Relaxed structures from a DFT study of one Ne atom on free-standing monolayer 1T-HfS2 with one S vacancy in the upper face

They can include metastable forms, forms that only their symmetry keeps from distorting, and reference structures, such as a clean host or a free molecule. Many lattices were held, and may come from another functional. Learned potentials proposed many of the starting structures, and made any amorphous part.

A sheet (16 Hf, 1 Ne and 31 S atoms), relaxed in r2SCAN+rVV10:
48
Lattice="14.5207 0 0 -7.2604 12.5753 0 0 0 17" pbc="T T F"
S 3.783 2.184 6.691
S 10.738 2.184 6.693
S 7.261 8.208 6.691
S 0 8.384 6.842
S 0 2.026 6.894
S 7.261 2.116 6.876
S -1.822 5.245 6.865
S 1.822 5.245 6.865
S 5.463 5.23 6.875
S 9.058 5.229 6.875
S -3.629 8.375 6.865
S 3.629 8.375 6.865
S -1.807 11.531 6.865
S 1.807 11.531 6.865
S -5.506 11.563 6.893
S 5.506 11.563 6.894
Hf 2.095 1.209 8.012
Hf 12.426 1.21 8.012
Hf 7.261 10.157 8.011
Hf 5.521 1.042 8.32
Hf 9 1.042 8.321
Hf 0 4.199 8.275
Hf 3.663 4.26 8.319
Hf 10.858 4.26 8.321
Hf -1.81 7.338 8.282
Hf 1.81 7.339 8.282
Hf 5.403 7.274 8.319
Hf 9.118 7.274 8.32
Hf -3.624 10.476 8.274
Hf 0 10.474 8.283
Hf 3.624 10.476 8.275
Hf 7.26 4.192 8.355
S 3.566 0.045 9.642
S 10.955 0.044 9.643
S 1.823 3.066 9.642
S 12.699 3.066 9.643
S 5.516 9.464 9.642
S 9.005 9.465 9.642
S 5.44 3.141 9.743
S 9.081 3.141 9.745
S 0 6.266 9.717
S 7.26 6.295 9.744
S -1.834 9.442 9.717
S 1.834 9.442 9.717
S -3.621 6.293 9.799
S 3.621 6.293 9.798
S -0.001 12.565 9.799
Ne 0.001 0.001 10.309

A sheet (16 Hf, 1 Ne and 31 S atoms), relaxed in r2SCAN+rVV10:
48
Lattice="14.5207 0 0 -7.2604 12.5753 0 0 0 17" pbc="T T F"
S 3.785 2.184 6.719
S 10.737 2.186 6.719
S 7.262 8.206 6.719
S 0.001 2.026 6.918
S 7.261 2.117 6.903
S -1.822 5.245 6.891
S 1.822 5.245 6.89
S 5.464 5.229 6.902
S 9.059 5.23 6.904
S -3.629 8.376 6.892
S 0 8.384 6.867
S 3.629 8.375 6.889
S -1.808 11.53 6.892
S 1.807 11.531 6.89
S -5.505 11.562 6.92
S 5.507 11.563 6.917
Hf 2.096 1.21 8.037
Hf 12.426 1.21 8.035
Hf 7.261 10.156 8.036
Hf 5.521 1.042 8.348
Hf 9.001 1.042 8.347
Hf 0.001 4.199 8.299
Hf 3.663 4.261 8.346
Hf 10.859 4.26 8.348
Hf -1.809 7.339 8.308
Hf 1.81 7.339 8.307
Hf 5.402 7.274 8.346
Hf 9.119 7.273 8.349
Hf -3.624 10.476 8.301
Hf 0 10.473 8.307
Hf 3.624 10.476 8.298
Hf 7.261 4.192 8.385
S 3.567 0.045 9.668
S 10.956 0.045 9.666
S 1.822 3.067 9.667
S 12.7 3.065 9.667
S 0.001 6.266 9.741
S -1.833 9.442 9.742
S 1.835 9.443 9.741
S 5.516 9.465 9.666
S 9.004 9.465 9.668
S 5.439 3.141 9.771
S 9.082 3.14 9.772
S -3.62 6.293 9.827
S 3.621 6.294 9.825
S 7.26 6.295 9.771
S 0.001 12.564 9.826
Ne 7.25 12.573 10.281

A sheet (16 Hf, 1 Ne and 31 S atoms), relaxed in r2SCAN+rVV10:
48
Lattice="14.5207 0 0 -7.2604 12.5753 0 0 0 17" pbc="T T F"
Ne 7.251 12.54 5.604
S 3.785 2.185 8.292
S 10.737 2.185 8.29
S 7.261 8.207 8.292
S 0.001 8.384 8.444
S 0.001 2.026 8.481
S 7.261 2.118 8.476
S -1.822 5.247 8.462
S 1.825 5.246 8.463
S 5.465 5.229 8.477
S 9.057 5.229 8.476
S -3.628 8.375 8.464
S 3.631 8.374 8.464
S -1.806 11.531 8.464
S 1.807 11.531 8.463
S -5.505 11.562 8.484
S 5.507 11.562 8.483
Hf 2.091 1.208 9.604
Hf 12.431 1.208 9.602
Hf 7.261 10.162 9.606
Hf 5.519 1.044 9.919
Hf 9.003 1.044 9.918
Hf 0.001 4.199 9.872
Hf 3.664 4.257 9.92
Hf 10.859 4.258 9.918
Hf -1.811 7.338 9.88
Hf 1.813 7.338 9.88
Hf 5.406 7.275 9.92
Hf 9.117 7.275 9.919
Hf -3.624 10.477 9.875
Hf 0.001 10.476 9.88
Hf 3.626 10.477 9.873
Hf 7.261 4.192 9.957
S 3.562 0.044 11.237
S 10.96 0.044 11.235
S 1.818 3.063 11.236
S 12.703 3.063 11.235
S 5.518 9.47 11.237
S 9.005 9.469 11.238
S 5.44 3.14 11.345
S 9.083 3.14 11.344
S 0.001 6.266 11.313
S 7.261 6.295 11.345
S -1.832 9.442 11.315
S 1.835 9.443 11.314
S -3.62 6.293 11.395
S 3.622 6.293 11.396
S 0.001 12.565 11.396
